Relaxed structures: I41/amd YPO4(100) on I41/amd YVO4(100)

1 cell of YPO4(100) on 1 of YVO4(100), with [001] along [001]; the film is strained by +4.3% and +3.5% in the plane and −1.8% along its normal. The learned potential PET-MAD placed the film on the substrate, for up to three pairs of terminations. DFT then relaxed up to 6 Å on each side of the interface, with the rest of the substrate held and the rest of the film rigid, and the same atoms of each slab alone.

The interface (96 O, 12 P, 12 V and 24 Y atoms), relaxed in r2SCAN+rVV10:
144
Lattice="6.2837 0 0 0 7.1039 0 0 0 53.76" pbc="T T F"
O 5.881 0.001 6.624
O 5.119 3.547 6.623
O 3.581 1.297 7.758
O 1.136 2.249 7.757
V 6.276 3.55 7.809
O 1.136 4.851 7.752
O 3.584 5.801 7.755
V 4.726 7.101 7.812
Y 3.182 3.549 7.949
Y 1.534 7.101 7.948
O 5.217 3.552 9.187
O 5.785 7.098 9.189
O 2.678 3.553 10.125
O 2.038 7.1 10.126
V 3.14 0 11.437
O 4.229 1.308 11.44
O 0.488 2.243 11.44
V 1.575 3.552 11.436
Y 4.727 3.552 11.411
O 0.484 4.859 11.441
O 4.228 5.795 11.445
Y 6.272 7.103 11.413
O 2.048 0 12.742
O 2.665 3.552 12.742
O 5.807 0 13.667
O 5.189 3.552 13.667
Y 1.571 0 14.98
V 4.713 0 14.98
O 3.619 1.313 14.98
O 1.094 2.239 14.98
V 0 3.552 14.98
Y 3.142 3.552 14.98
O 1.094 4.865 14.98
O 3.619 5.79 14.98
O 5.807 0 16.294
O 5.189 3.552 16.294
O 2.048 0 17.219
O 2.665 3.552 17.219
Y 0 0 18.532
V 3.142 0 18.532
O 4.236 1.313 18.532
O 0.477 2.239 18.532
V 1.571 3.552 18.532
Y 4.713 3.552 18.532
O 0.477 4.865 18.532
O 4.236 5.79 18.532
O 2.048 0 19.846
O 2.665 3.552 19.846
O 5.807 0 20.77
O 5.189 3.552 20.77
Y 1.568 0.001 22.078
V 4.713 0.001 22.082
O 3.623 1.311 22.079
O 1.089 2.242 22.08
Y 3.144 3.553 22.078
V 6.282 3.553 22.082
O 1.089 4.863 22.079
O 3.623 5.794 22.08
O 5.801 0.002 23.397
O 5.194 3.554 23.397
O 2.05 0.004 24.31
O 2.661 3.556 24.31
V 3.119 0.005 25.626
Y 6.241 0.005 25.65
O 4.21 1.317 25.614
O 0.501 2.244 25.615
V 1.592 3.557 25.626
Y 4.754 3.557 25.65
O 0.501 4.869 25.615
O 4.209 5.796 25.616
O 1.981 0.005 26.916
O 2.729 3.557 26.916
O 5.64 0.006 27.878
O 5.354 3.558 27.878
Y 1.512 0.007 29.106
P 4.664 0.006 29.079
O 3.703 1.223 29.086
O 1.007 2.342 29.086
P 0.046 3.558 29.079
Y 3.198 3.559 29.106
O 1.006 4.775 29.086
O 3.703 5.894 29.086
O 5.673 0.007 30.27
O 5.32 3.558 30.27
O 2.147 0.007 31.285
O 2.563 3.559 31.284
P 3.153 0.007 32.47
Y 6.282 0.007 32.468
O 4.117 1.223 32.468
O 0.592 2.343 32.468
P 1.556 3.559 32.469
Y 4.711 3.559 32.468
O 0.592 4.775 32.468
O 4.118 5.895 32.468
O 2.154 0.006 33.662
O 2.556 3.561 33.662
O 5.697 0.008 34.655
O 5.295 3.559 34.655
Y 1.565 0.007 35.844
P 4.694 0.007 35.843
O 3.733 1.224 35.843
O 0.976 2.342 35.843
P 0.015 3.559 35.843
Y 3.144 3.559 35.844
O 0.974 4.778 35.844
O 3.734 5.894 35.845
O 5.697 0.009 37.031
O 5.295 3.558 37.031
O 2.154 0.007 38.025
O 2.555 3.56 38.025
Y 0.003 0.007 39.214
P 3.157 0.007 39.213
O 4.116 1.226 39.214
O 0.593 2.342 39.215
P 1.552 3.559 39.213
Y 4.707 3.559 39.214
O 0.591 4.776 39.213
O 4.118 5.894 39.212
O 2.154 0.006 40.401
O 2.556 3.561 40.401
O 5.697 0.008 41.395
O 5.295 3.559 41.395
Y 1.591 0.009 42.591
P 4.71 0.007 42.595
O 3.749 1.224 42.592
O 0.959 2.342 42.592
Y 3.118 3.561 42.59
P 6.281 3.559 42.596
O 0.958 4.778 42.593
O 3.751 5.893 42.593
O 5.731 0.01 43.777
O 5.259 3.557 43.778
O 2.246 0.007 44.751
O 2.462 3.559 44.752
Y 0.15 0.007 45.915
Y 4.555 3.559 45.918
P 3.195 0.007 46.027
O 4.2 1.211 46.036
O 0.506 2.354 46.035
P 1.511 3.558 46.027
O 0.504 4.76 46.035
O 4.202 5.907 46.035
O 2.152 0.005 47.128
O 2.553 3.56 47.129

The slab of I41/amd YVO4(100) alone (48 O, 12 V and 12 Y atoms), relaxed in r2SCAN+rVV10:
72
Lattice="6.2837 0 0 0 7.1039 0 0 0 33.6" pbc="T T F"
O 5.881 0.001 6.669
O 5.119 3.547 6.667
O 3.581 1.297 7.802
O 1.136 2.249 7.801
O 1.136 4.851 7.796
O 3.584 5.801 7.8
V 6.276 3.55 7.854
V 4.726 7.101 7.856
Y 3.182 3.549 7.993
Y 1.534 7.101 7.992
O 5.217 3.552 9.232
O 5.785 7.098 9.233
O 2.678 3.553 10.169
O 2.038 7.1 10.171
V 3.14 0 11.481
O 4.229 1.308 11.484
O 0.488 2.243 11.485
V 1.575 3.552 11.48
Y 4.727 3.552 11.456
O 0.484 4.859 11.486
O 4.228 5.795 11.489
Y 6.272 7.103 11.458
O 2.048 0 12.786
O 2.665 3.552 12.786
O 5.807 0 13.711
O 5.189 3.552 13.711
Y 1.571 0 15.025
V 4.713 0 15.025
O 3.619 1.313 15.025
O 1.094 2.239 15.025
V 0 3.552 15.025
Y 3.142 3.552 15.025
O 1.094 4.865 15.025
O 3.619 5.79 15.025
O 5.807 0 16.338
O 5.189 3.552 16.338
O 2.048 0 17.263
O 2.665 3.552 17.263
Y 0 0 18.576
V 3.142 0 18.576
O 4.236 1.313 18.576
O 0.477 2.239 18.576
V 1.571 3.552 18.576
Y 4.713 3.552 18.576
O 0.477 4.865 18.576
O 4.236 5.79 18.576
O 2.048 0 19.89
O 2.665 3.552 19.89
O 5.807 0 20.815
O 5.189 3.552 20.815
Y 1.584 0.001 22.14
V 4.717 0.001 22.121
O 3.63 1.312 22.116
O 1.082 2.241 22.117
Y 3.128 3.553 22.14
V 6.279 3.553 22.121
O 1.082 4.864 22.116
O 3.63 5.793 22.117
O 5.818 0.001 23.433
O 5.178 3.553 23.433
O 2.078 0.001 24.365
O 2.634 3.554 24.364
Y 0.036 0.002 25.613
Y 4.675 3.554 25.612
V 3.128 0.002 25.744
V 1.583 3.554 25.743
O 4.27 1.306 25.793
O 0.441 2.25 25.793
O 0.441 4.858 25.793
O 4.271 5.802 25.795
O 1.977 0.002 26.936
O 2.733 3.554 26.935

The strained slab of I41/amd YPO4(100) alone (48 O, 12 P and 12 Y atoms), relaxed in r2SCAN+rVV10:
72
Lattice="6.2837 0 0 0 7.1039 0 0 0 33.6" pbc="T T F"
O 5.702 0.009 7.206
O 5.289 3.56 7.206
P 4.656 0.008 8.306
O 3.65 1.212 8.293
O 1.058 2.357 8.293
P 0.052 3.56 8.306
O 1.058 4.764 8.293
O 3.65 5.908 8.293
Y 1.414 0.009 8.409
Y 3.293 3.56 8.409
O 5.597 0.009 9.583
O 5.394 3.56 9.583
O 2.588 3.561 10.55
O 2.12 0.008 10.55
P 3.139 0.008 11.735
Y 6.261 0.009 11.743
O 4.099 1.227 11.735
O 0.609 2.342 11.735
P 1.569 3.561 11.735
Y 4.731 3.561 11.743
O 0.608 4.779 11.735
O 4.1 5.894 11.735
O 2.153 0.008 12.933
O 2.555 3.562 12.933
O 5.697 0.009 13.927
O 5.295 3.56 13.927
Y 1.565 0.008 15.116
P 4.694 0.008 15.115
O 3.733 1.225 15.115
O 0.976 2.343 15.114
P 0.015 3.56 15.115
Y 3.144 3.56 15.115
O 0.974 4.779 15.116
O 3.734 5.895 15.116
O 5.697 0.01 16.303
O 5.295 3.559 16.303
O 2.153 0.008 17.297
O 2.555 3.561 17.297
Y 0.002 0.008 18.485
P 3.157 0.008 18.485
O 4.116 1.227 18.486
O 0.592 2.343 18.486
P 1.552 3.56 18.485
Y 4.707 3.56 18.485
O 0.591 4.777 18.485
O 4.118 5.895 18.484
O 2.153 0.008 19.673
O 2.555 3.562 19.673
O 5.697 0.009 20.666
O 5.295 3.56 20.666
Y 1.591 0.01 21.862
P 4.71 0.008 21.867
O 3.748 1.226 21.863
O 0.959 2.343 21.864
Y 3.118 3.562 21.862
P 6.28 3.561 21.868
O 0.957 4.779 21.865
O 3.75 5.894 21.865
O 5.731 0.011 23.049
O 5.259 3.558 23.049
O 2.246 0.008 24.023
O 2.462 3.56 24.023
Y 0.15 0.008 25.187
Y 4.554 3.56 25.19
P 3.195 0.008 25.299
O 4.2 1.212 25.308
O 0.506 2.355 25.306
P 1.511 3.559 25.299
O 0.504 4.761 25.307
O 4.202 5.909 25.306
O 2.152 0.006 26.399
O 2.553 3.561 26.4
